Relaxed structures from a DFT study of MoCl adsorbed on Si-terminated tetragonal MoSi2(112)

They can include metastable forms and reference structures, such as a clean host or a free molecule. Learned potentials proposed many of the starting structures, and made any amorphous part.

A slab (ClMo25Si60), relaxed in rev-vdW-DF2 with the first 48 atoms held:
86
Lattice="12.8556 0 0 -3.222 9.6417 0 0 0 25" pbc="T T F"
Si 3.178 3.18 6
Si 9.606 3.18 6
Si -0.039 6.394 6
Si 6.389 6.394 6
Si 3.172 9.608 6
Si 9.6 9.608 6
Si 5.609 2.397 6.673
Si 12.036 2.397 6.673
Si 2.392 5.611 6.673
Si 8.82 5.611 6.673
Si -0.825 8.825 6.673
Si 5.603 8.825 6.673
Mo 1.581 1.583 7.321
Mo 8.009 1.583 7.321
Mo 4.793 4.797 7.321
Mo 11.22 4.797 7.321
Mo 1.576 8.011 7.321
Mo 8.004 8.011 7.321
Si 3.982 0.769 7.968
Si 10.41 0.769 7.968
Si 0.765 3.983 7.968
Si 7.193 3.983 7.968
Si 3.977 7.197 7.968
Si 10.404 7.197 7.968
Si 3.196 3.199 8.641
Si 9.624 3.199 8.641
Si -0.02 6.413 8.641
Si 6.407 6.413 8.641
Si 3.191 9.627 8.641
Si 9.619 9.627 8.641
Mo 5.597 2.385 9.289
Mo 12.024 2.385 9.289
Mo 2.38 5.599 9.289
Mo 8.808 5.599 9.289
Mo -0.836 8.813 9.289
Mo 5.591 8.813 9.289
Si 1.57 1.571 9.937
Si 7.997 1.571 9.937
Si 4.781 4.785 9.937
Si 11.209 4.785 9.937
Si 1.564 7.999 9.937
Si 7.992 7.999 9.937
Si 4 0.787 10.609
Si 10.428 0.787 10.609
Si 0.784 4.001 10.609
Si 7.212 4.001 10.609
Si 3.995 7.215 10.609
Si 10.423 7.215 10.609
Mo 3.187 3.189 11.236
Mo 9.625 3.183 11.261
Mo -0.021 6.408 11.278
Mo 6.399 6.403 11.3
Mo 3.18 9.633 11.271
Mo 9.608 9.616 11.26
Si 12.034 2.402 11.848
Si -0.823 8.827 11.848
Si 5.614 2.386 11.867
Si 2.387 5.611 11.866
Si 8.813 5.597 11.854
Si 5.583 8.83 11.853
Si 4.784 4.786 12.543
Si 1.578 1.566 12.716
Si 8.009 1.586 12.749
Si 1.592 8.005 12.743
Si 8.016 8.01 12.69
Si 11.22 4.789 12.76
Mo 4.011 0.811 13.173
Mo 10.456 0.806 13.17
Mo 0.812 4.012 13.177
Mo 7.22 4.008 13.175
Mo 4.005 7.215 13.175
Mo 10.433 7.239 13.17
Si 3.185 3.179 13.845
Si 9.627 3.179 13.86
Si -0.011 6.402 13.869
Si 3.213 9.618 13.867
Si 9.62 9.585 13.859
Si 6.359 6.322 14.05
Si -0.629 2.332 14.326
Si 8.912 5.618 14.319
Si 5.784 8.759 14.304
Si -0.728 8.85 14.329
Si 5.585 2.494 14.383
Si 2.514 5.575 14.382
Mo 4.765 4.753 15.137
Cl 4.658 4.638 17.412

A slab (ClMo25Si60), relaxed in rev-vdW-DF2 with the first 48 atoms held:
86
Lattice="12.8556 0 0 -3.222 9.6417 0 0 0 25" pbc="T T F"
Si 3.178 3.18 6
Si 9.606 3.18 6
Si -0.039 6.394 6
Si 6.389 6.394 6
Si 3.172 9.608 6
Si 9.6 9.608 6
Si 5.609 2.397 6.673
Si 12.036 2.397 6.673
Si 2.392 5.611 6.673
Si 8.82 5.611 6.673
Si -0.825 8.825 6.673
Si 5.603 8.825 6.673
Mo 1.581 1.583 7.321
Mo 8.009 1.583 7.321
Mo 4.793 4.797 7.321
Mo 11.22 4.797 7.321
Mo 1.576 8.011 7.321
Mo 8.004 8.011 7.321
Si 3.982 0.769 7.968
Si 10.41 0.769 7.968
Si 0.765 3.983 7.968
Si 7.193 3.983 7.968
Si 3.977 7.197 7.968
Si 10.404 7.197 7.968
Si 3.196 3.199 8.641
Si 9.624 3.199 8.641
Si -0.02 6.413 8.641
Si 6.407 6.413 8.641
Si 3.191 9.627 8.641
Si 9.619 9.627 8.641
Mo 5.597 2.385 9.289
Mo 12.024 2.385 9.289
Mo 2.38 5.599 9.289
Mo 8.808 5.599 9.289
Mo -0.836 8.813 9.289
Mo 5.591 8.813 9.289
Si 1.57 1.571 9.937
Si 7.997 1.571 9.937
Si 4.781 4.785 9.937
Si 11.209 4.785 9.937
Si 1.564 7.999 9.937
Si 7.992 7.999 9.937
Si 4 0.787 10.609
Si 10.428 0.787 10.609
Si 0.784 4.001 10.609
Si 7.212 4.001 10.609
Si 3.995 7.215 10.609
Si 10.423 7.215 10.609
Mo 9.61 9.617 11.236
Mo 3.188 3.189 11.301
Mo 9.623 3.194 11.278
Mo -0.031 6.418 11.27
Mo 6.397 6.402 11.26
Mo 3.192 9.611 11.26
Si 8.821 5.613 11.848
Si 5.601 8.83 11.848
Si 5.601 2.383 11.854
Si 12.032 2.397 11.866
Si 2.371 5.617 11.853
Si -0.818 8.813 11.867
Si 1.573 1.572 12.543
Si 4.806 4.796 12.687
Si 11.237 4.791 12.743
Si 1.577 8.014 12.75
Si 8.001 7.993 12.716
Si 8.01 1.575 12.759
Mo 4.009 0.793 13.176
Mo 10.457 0.798 13.177
Mo 0.795 4.001 13.176
Mo 7.222 4.024 13.171
Mo 4.023 7.234 13.17
Mo 10.434 7.238 13.173
Si 9.608 9.605 13.845
Si 9.634 3.186 13.869
Si 0.003 6.403 13.868
Si 6.41 6.369 13.859
Si 3.195 9.605 13.86
Si 3.149 3.104 14.052
Si 5.706 2.398 14.319
Si 2.582 5.537 14.303
Si 8.922 5.631 14.329
Si 5.8 8.755 14.326
Si -0.696 2.361 14.383
Si -0.848 8.921 14.383
Mo 1.553 1.537 15.137
Cl 1.436 1.417 17.412

A slab (ClMo25Si60), relaxed in rev-vdW-DF2 with the first 48 atoms held:
86
Lattice="12.8556 0 0 -3.222 9.6417 0 0 0 25" pbc="T T F"
Si 3.178 3.18 6
Si 9.606 3.18 6
Si -0.039 6.394 6
Si 6.389 6.394 6
Si 3.172 9.608 6
Si 9.6 9.608 6
Si 5.609 2.397 6.673
Si 12.036 2.397 6.673
Si 2.392 5.611 6.673
Si 8.82 5.611 6.673
Si -0.825 8.825 6.673
Si 5.603 8.825 6.673
Mo 1.581 1.583 7.321
Mo 8.009 1.583 7.321
Mo 4.793 4.797 7.321
Mo 11.22 4.797 7.321
Mo 1.576 8.011 7.321
Mo 8.004 8.011 7.321
Si 3.982 0.769 7.968
Si 10.41 0.769 7.968
Si 0.765 3.983 7.968
Si 7.193 3.983 7.968
Si 3.977 7.197 7.968
Si 10.404 7.197 7.968
Si 3.196 3.199 8.641
Si 9.624 3.199 8.641
Si -0.02 6.413 8.641
Si 6.407 6.413 8.641
Si 3.191 9.627 8.641
Si 9.619 9.627 8.641
Mo 5.597 2.385 9.289
Mo 12.024 2.385 9.289
Mo 2.38 5.599 9.289
Mo 8.808 5.599 9.289
Mo -0.836 8.813 9.289
Mo 5.591 8.813 9.289
Si 1.57 1.571 9.937
Si 7.997 1.571 9.937
Si 4.781 4.785 9.937
Si 11.209 4.785 9.937
Si 1.564 7.999 9.937
Si 7.992 7.999 9.937
Si 4 0.787 10.609
Si 10.428 0.787 10.609
Si 0.784 4.001 10.609
Si 7.212 4.001 10.609
Si 3.995 7.215 10.609
Si 10.423 7.215 10.609
Mo 9.615 3.189 11.236
Mo 3.197 3.183 11.26
Mo -0.028 6.403 11.301
Mo 6.406 6.408 11.278
Mo 3.181 9.616 11.26
Mo 9.608 9.632 11.271
Si 5.607 2.403 11.848
Si 5.604 8.827 11.848
Si 12.043 2.385 11.866
Si 2.385 5.597 11.854
Si 8.815 5.611 11.866
Si -0.846 8.831 11.853
Si 11.212 4.785 12.543
Si 8.007 1.565 12.716
Si 1.589 8.01 12.687
Si 8.02 8.004 12.743
Si 1.582 1.586 12.75
Si 4.793 4.788 12.76
Mo 4.029 0.806 13.17
Mo 10.439 0.81 13.173
Mo 0.792 4.007 13.176
Mo 7.24 4.012 13.177
Mo 4.005 7.239 13.171
Mo 10.433 7.214 13.176
Si 9.613 3.177 13.845
Si 3.2 3.177 13.86
Si 6.417 6.4 13.868
Si -3.213 9.616 13.868
Si 3.194 9.583 13.859
Si -0.068 6.317 14.053
Si 5.807 2.326 14.326
Si 2.49 5.611 14.319
Si -0.633 8.75 14.303
Si 5.707 8.844 14.33
Si 12.014 2.492 14.382
Si 8.943 5.575 14.383
Mo 11.191 4.749 15.137
Cl 11.069 4.621 17.411
